Relaxed structures from a DFT study of these cases:
- the Si-H pair (Si on Cu's site and interstitial H) in Cu (Fm-3m); 108-site supercell
- Si on Cu's site in Cu (Fm-3m); 108-site supercell
- interstitial H in Cu (Fm-3m); 108-site supercell

They can include metastable forms, forms that only their symmetry keeps from distorting, and reference structures, such as a clean host or a free molecule. Many lattices were held, and may come from another functional. Learned potentials proposed many of the starting structures, and made any amorphous part.

A supercell with Si in place of Cu and interstitial H (107 Cu, 1 H and 1 Si atoms), relaxed in r2SCAN:
109
Lattice="0 0 10.7158 10.7158 0 0 0 10.7158 0" pbc="T T T"
Cu 1.786 1.796 0.001
Cu 1.786 5.358 0.001
Cu 5.348 5.358 0.001
Cu 8.94 5.358 0.001
Cu 1.786 8.92 0.001
Cu 1.786 0 1.794
Cu 5.331 0 1.789
Cu 8.957 0 1.789
Cu 3.575 1.791 1.786
Cu 7.144 1.813 1.789
Cu 10.713 1.791 1.786
Cu 1.786 3.575 1.784
Cu 5.353 3.569 1.786
Cu 8.935 3.569 1.786
Cu 0.003 5.358 1.784
Cu 3.569 5.358 1.784
Cu 7.144 5.358 1.794
Cu 1.786 7.141 1.784
Cu 5.353 7.147 1.786
Cu 8.935 7.147 1.786
Cu 3.575 8.925 1.786
Cu 7.144 8.903 1.789
Cu 10.713 8.925 1.786
H 7.144 0 2.032
Cu 0.004 0 3.578
Cu 3.568 0 3.578
Cu 1.786 1.792 3.572
Cu 5.343 1.801 3.586
Cu 8.945 1.801 3.586
Cu 0.007 3.579 3.572
Cu 3.565 3.579 3.572
Cu 7.144 3.576 3.578
Cu 1.786 5.358 3.566
Cu 5.352 5.358 3.572
Cu 8.936 5.358 3.572
Cu 0.007 7.137 3.572
Cu 3.565 7.137 3.572
Cu 7.144 7.14 3.578
Cu 1.786 8.924 3.572
Cu 5.343 8.915 3.586
Cu 8.945 8.915 3.586
Cu 7.144 0 3.683
Cu 1.786 0 5.355
Cu 5.332 0 5.373
Cu 8.956 0 5.373
Cu 0.011 1.794 5.36
Cu 3.561 1.794 5.36
Cu 7.144 1.812 5.373
Cu 1.786 3.579 5.357
Cu 5.35 3.583 5.36
Cu 8.938 3.583 5.36
Cu 0.007 5.358 5.357
Cu 3.564 5.358 5.357
Cu 7.144 5.358 5.355
Cu 1.786 7.136 5.357
Cu 5.35 7.133 5.36
Cu 8.938 7.133 5.36
Cu 0.011 8.922 5.36
Cu 3.561 8.922 5.36
Cu 7.144 8.904 5.373
Cu 0.014 0 7.141
Cu 3.558 0 7.141
Cu 7.144 0 7.112
Cu 1.786 1.794 7.142
Cu 5.345 1.799 7.14
Cu 8.943 1.799 7.14
Cu 0.008 3.58 7.144
Cu 3.564 3.58 7.144
Cu 7.144 3.586 7.141
Cu 1.786 5.358 7.146
Cu 5.35 5.358 7.142
Cu 8.938 5.358 7.142
Cu 0.008 7.136 7.144
Cu 3.564 7.136 7.144
Cu 7.144 7.13 7.141
Cu 1.786 8.922 7.142
Cu 5.345 8.917 7.14
Cu 8.943 8.917 7.14
Cu 1.786 0 8.923
Cu 5.342 0 8.9
Cu 8.946 0 8.9
Cu 0.003 1.792 8.926
Cu 3.568 1.792 8.926
Cu 7.144 1.802 8.9
Cu 1.786 3.577 8.933
Cu 5.352 3.575 8.926
Cu 8.936 3.575 8.926
Cu 0.005 5.358 8.933
Cu 3.567 5.358 8.933
Cu 7.144 5.358 8.923
Cu 1.786 7.139 8.933
Cu 5.352 7.14 8.926
Cu 8.936 7.14 8.926
Cu 0.003 8.924 8.926
Cu 3.568 8.924 8.926
Cu 7.144 8.914 8.9
Si 7.144 0 10.561
Cu 0.021 0 10.713
Cu 3.551 0 10.713
Cu 5.374 1.77 10.704
Cu 8.913 1.77 10.704
Cu 3.577 3.567 10.714
Cu 7.144 3.593 10.713
Cu 10.711 3.567 10.714
Cu 3.577 7.149 10.714
Cu 7.144 7.123 10.713
Cu 10.711 7.149 10.714
Cu 5.374 8.946 10.704
Cu 8.913 8.946 10.704

A supercell with Si in place of Cu and interstitial H (107 Cu, 1 H and 1 Si atoms), relaxed in r2SCAN:
109
Lattice="0 0 10.7158 10.7158 0 0 0 10.7158 0" pbc="T T T"
Cu 1.791 0.007 1.796
Cu 5.36 0.007 1.781
Cu 8.924 0.04 1.78
Cu 0.006 1.79 1.788
Cu 3.573 1.791 1.788
Cu 7.136 1.783 1.781
Cu 1.789 3.574 1.788
Cu 5.353 3.571 1.788
Cu 8.931 3.571 1.787
Cu 0.01 5.353 1.788
Cu 3.57 5.355 1.788
Cu 7.137 5.353 1.796
Cu 1.791 7.134 1.788
Cu 5.354 7.138 1.788
Cu 8.933 7.1 1.789
Cu 0.044 8.927 1.789
Cu 3.573 8.928 1.787
Cu 7.104 8.936 1.78
H 8.942 8.918 1.798
Cu 0.011 0.009 3.583
Cu 3.575 0.002 3.573
Cu 7.134 0.01 3.606
Cu 1.79 1.792 3.577
Cu 5.352 1.792 3.574
Cu 8.932 1.79 3.577
Cu 0.004 3.573 3.576
Cu 3.569 3.575 3.576
Cu 7.142 3.569 3.573
Cu 1.791 5.353 3.576
Cu 5.352 5.354 3.577
Cu 8.932 5.353 3.582
Cu 0.015 7.129 3.587
Cu 3.571 7.14 3.576
Cu 7.135 7.133 3.583
Cu 1.791 8.928 3.582
Cu 5.354 8.928 3.577
Cu 8.933 8.927 3.616
Cu 1.791 0.003 5.363
Cu 5.344 0.003 5.363
Cu 8.94 0.007 5.363
Cu 0.005 1.792 5.362
Cu 3.568 1.791 5.358
Cu 7.141 1.8 5.363
Cu 1.787 3.575 5.359
Cu 5.353 3.576 5.358
Cu 8.932 3.574 5.361
Cu 0.004 5.353 5.362
Cu 3.569 5.357 5.359
Cu 7.14 5.353 5.363
Cu 1.791 7.139 5.362
Cu 5.352 7.139 5.362
Cu 8.932 7.134 5.363
Cu 0.01 8.928 5.363
Cu 3.57 8.928 5.361
Cu 7.137 8.92 5.363
Cu 0.001 0.002 7.147
Cu 3.572 0.004 7.144
Cu 7.142 0.002 7.122
Cu 1.786 1.791 7.14
Cu 5.351 1.793 7.142
Cu 8.932 1.791 7.145
Cu 0.004 3.575 7.141
Cu 3.567 3.577 7.138
Cu 7.14 3.572 7.144
Cu 1.787 5.357 7.141
Cu 5.353 5.358 7.14
Cu 8.932 5.355 7.142
Cu 0.004 7.14 7.143
Cu 3.569 7.14 7.141
Cu 7.142 7.143 7.147
Cu 1.789 8.928 7.142
Cu 5.353 8.928 7.145
Cu 8.931 8.928 7.145
Cu 1.791 0.003 8.916
Cu 5.355 0.005 8.927
Cu 8.925 0.007 8.932
Cu 0.002 1.792 8.924
Cu 3.57 1.793 8.923
Cu 7.138 1.789 8.927
Cu 1.786 3.576 8.925
Cu 5.351 3.574 8.923
Cu 8.932 3.571 8.925
Cu 0.005 5.354 8.924
Cu 3.568 5.358 8.925
Cu 7.141 5.353 8.916
Cu 1.79 7.139 8.924
Cu 5.352 7.142 8.924
Cu 8.932 7.138 8.926
Cu 0.006 8.928 8.926
Cu 3.573 8.928 8.925
Cu 7.136 8.935 8.932
Cu 0.034 0.01 10.706
Cu 3.55 0.002 10.714
Si 7.119 0.025 10.691
Cu 1.791 1.8 10.712
Cu 5.355 1.789 10.71
Cu 8.925 1.783 10.708
Cu 0.001 3.569 10.714
Cu 3.572 3.572 10.712
Cu 7.142 3.594 10.714
Cu 1.791 5.353 10.712
Cu 5.344 5.353 10.712
Cu 8.94 5.353 10.709
Cu 0.011 7.133 10.706
Cu 3.575 7.143 10.714
Cu 7.134 7.11 10.706
Cu 1.791 8.92 10.709
Cu 5.36 8.935 10.708
Cu 8.924 8.936 10.676

A supercell with Si in place of Cu and interstitial H (107 Cu, 1 H and 1 Si atoms), relaxed in r2SCAN:
109
Lattice="0 0 10.7158 10.7158 0 0 0 10.7158 0" pbc="T T T"
Cu 0.019 0 0.007
Cu 3.545 0 0.042
Si 7.149 0 0.015
Cu 1.771 1.806 0.01
Cu 5.376 1.788 0.012
Cu 8.924 1.784 0.003
Cu 3.573 3.57 0.006
Cu 7.148 3.6 0.004
Cu 10.709 3.576 0.003
Cu 1.784 5.358 0.001
Cu 5.347 5.358 0.002
Cu 8.94 5.358 0.003
Cu 3.573 7.146 0.006
Cu 7.148 7.116 0.004
Cu 10.709 7.14 0.003
Cu 1.771 8.91 0.01
Cu 5.376 8.928 0.012
Cu 8.924 8.932 0.003
Cu 1.776 0 1.802
Cu 5.368 0 1.786
Cu 8.927 0 1.786
Cu 3.57 1.794 1.79
Cu 7.149 1.785 1.788
Cu 10.71 1.792 1.794
Cu 1.782 3.578 1.791
Cu 5.356 3.575 1.791
Cu 8.932 3.575 1.792
Cu 0.002 5.358 1.791
Cu 3.567 5.358 1.789
Cu 7.143 5.358 1.798
Cu 1.782 7.137 1.791
Cu 5.356 7.141 1.791
Cu 8.932 7.141 1.792
Cu 3.57 8.921 1.79
Cu 7.149 8.931 1.788
Cu 10.71 8.924 1.794
Cu 3.572 0 3.571
Cu 7.147 0 3.593
Cu 10.712 0 3.574
Cu 1.783 1.79 3.577
Cu 5.356 1.792 3.569
Cu 8.933 1.792 3.572
Cu 0.003 3.578 3.576
Cu 3.567 3.578 3.575
Cu 7.144 3.575 3.569
Cu 1.786 5.358 3.576
Cu 5.353 5.358 3.572
Cu 8.932 5.358 3.575
Cu 0.003 7.138 3.576
Cu 3.567 7.138 3.575
Cu 7.144 7.141 3.569
Cu 1.783 8.925 3.577
Cu 5.356 8.924 3.569
Cu 8.933 8.924 3.572
Cu 5.358 0 5.35
Cu 7.148 1.801 5.35
Cu 7.148 8.915 5.35
Cu 1.779 0 5.356
Cu 8.938 0 5.353
Cu 3.572 1.794 5.355
Cu 10.714 1.792 5.354
Cu 1.785 3.577 5.357
Cu 5.358 3.58 5.352
Cu 8.932 3.579 5.355
Cu 0.003 5.358 5.357
Cu 3.569 5.358 5.359
Cu 7.144 5.358 5.354
Cu 1.785 7.139 5.357
Cu 5.358 7.136 5.352
Cu 8.932 7.137 5.355
Cu 3.572 8.922 5.355
Cu 10.714 8.924 5.354
Cu 3.578 0 7.104
Cu 7.15 0 7.113
Cu 10.705 0 7.137
Cu 1.777 1.796 7.132
Cu 5.372 1.8 7.132
Cu 8.93 1.793 7.14
Cu 0 3.579 7.139
Cu 3.571 3.574 7.137
Cu 7.148 3.578 7.141
Cu 1.786 5.358 7.142
Cu 5.357 5.358 7.14
Cu 8.934 5.358 7.139
Cu 0 7.137 7.139
Cu 3.571 7.142 7.137
Cu 7.148 7.138 7.141
Cu 1.777 8.92 7.132
Cu 5.372 8.915 7.132
Cu 8.93 8.923 7.14
Cu 1.742 0 8.918
H 3.589 0 8.935
Cu 5.414 0 8.936
Cu 8.925 0 8.934
Cu 3.576 1.823 8.93
Cu 7.151 1.791 8.933
Cu 10.708 1.795 8.926
Cu 1.781 3.575 8.927
Cu 5.363 3.574 8.929
Cu 8.932 3.576 8.927
Cu 0.002 5.358 8.928
Cu 3.569 5.358 8.928
Cu 7.146 5.358 8.92
Cu 1.781 7.141 8.927
Cu 5.363 7.142 8.929
Cu 8.932 7.14 8.927
Cu 3.576 8.893 8.93
Cu 7.151 8.925 8.933
Cu 10.708 8.921 8.926

A supercell with Si in place of Cu and interstitial H (107 Cu, 1 H and 1 Si atoms), relaxed in r2SCAN:
109
Lattice="0 0 10.7158 10.7158 0 0 0 10.7158 0" pbc="T T T"
Cu 3.546 0.001 0.001
Si 7.115 0.016 0.016
Cu 1.803 1.811 0.001
Cu 5.352 1.785 0.002
Cu 8.917 1.797 0.01
Cu 0.002 3.572 0.005
Cu 3.577 3.575 0.001
Cu 7.136 3.598 0.003
Cu 1.791 5.353 0.003
Cu 5.347 5.356 0.001
Cu 8.937 5.354 0.002
Cu 0.005 7.128 0.006
Cu 3.577 7.139 0.003
Cu 7.134 7.111 0.001
Cu 1.8 8.911 0.006
Cu 5.357 8.934 0.004
Cu 8.878 8.892 0.046
Cu 0.077 0.055 0.055
Cu 1.803 0.001 1.811
Cu 5.352 0.002 1.785
Cu 8.917 0.01 1.797
Cu 0.003 1.802 1.802
Cu 3.576 1.793 1.793
Cu 7.135 1.786 1.786
Cu 1.792 3.579 1.793
Cu 5.352 3.574 1.791
Cu 8.928 3.575 1.794
Cu 0.004 5.353 1.794
Cu 3.571 5.358 1.792
Cu 7.14 5.355 1.799
Cu 1.786 7.138 1.792
Cu 5.354 7.142 1.791
Cu 8.932 7.133 1.797
Cu 0.004 8.924 1.806
Cu 3.573 8.924 1.794
Cu 7.134 8.935 1.79
Cu 0.002 0.005 3.572
Cu 3.577 0.001 3.575
Cu 7.136 0.003 3.598
Cu 1.792 1.793 3.579
Cu 5.352 1.791 3.574
Cu 8.928 1.794 3.575
Cu 0.004 3.577 3.577
Cu 3.572 3.577 3.577
Cu 7.139 3.573 3.573
Cu 1.79 5.357 3.576
Cu 5.356 5.358 3.575
Cu 8.929 5.355 3.576
Cu 0.003 7.136 3.58
Cu 3.572 7.138 3.575
Cu 7.141 7.141 3.571
Cu 1.79 8.925 3.581
Cu 5.355 8.926 3.57
Cu 8.928 8.926 3.573
Cu 1.791 0.003 5.353
Cu 5.347 0.001 5.356
Cu 8.937 0.002 5.354
Cu 0.004 1.794 5.353
Cu 3.571 1.792 5.358
Cu 7.14 1.799 5.355
Cu 1.79 3.576 5.357
Cu 5.356 3.575 5.358
Cu 8.929 3.576 5.355
Cu 0.002 5.354 5.354
Cu 3.575 5.356 5.356
Cu 7.14 5.357 5.357
Cu 1.792 7.136 5.354
Cu 5.357 7.139 5.356
Cu 8.927 7.137 5.353
Cu 0.004 8.925 5.358
Cu 3.576 8.925 5.354
Cu 7.137 8.919 5.353
Cu 0.005 0.006 7.128
Cu 3.577 0.003 7.139
Cu 7.134 0.001 7.111
Cu 1.786 1.792 7.138
Cu 5.354 1.791 7.142
Cu 8.932 1.797 7.133
Cu 0.003 3.58 7.136
Cu 3.572 3.575 7.138
Cu 7.141 3.571 7.141
Cu 1.792 5.354 7.136
Cu 5.357 5.356 7.139
Cu 8.927 5.353 7.137
Cu 0.003 7.124 7.124
Cu 3.576 7.136 7.136
Cu 7.139 7.145 7.145
Cu 1.803 8.925 7.124
Cu 5.351 8.927 7.142
Cu 8.922 8.922 7.128
Cu 1.8 0.006 8.911
Cu 5.357 0.004 8.934
Cu 8.878 0.046 8.892
Cu 0.004 1.806 8.924
Cu 3.573 1.794 8.924
Cu 7.134 1.79 8.935
Cu 1.79 3.581 8.925
Cu 5.355 3.57 8.926
Cu 8.928 3.573 8.926
Cu 0.004 5.358 8.925
Cu 3.576 5.354 8.925
Cu 7.137 5.353 8.919
Cu 1.803 7.124 8.925
Cu 5.351 7.142 8.927
Cu 8.922 7.128 8.922
Cu 0.056 8.865 8.865
Cu 3.571 8.925 8.925
Cu 7.125 8.934 8.934
H 9.864 9.814 9.814
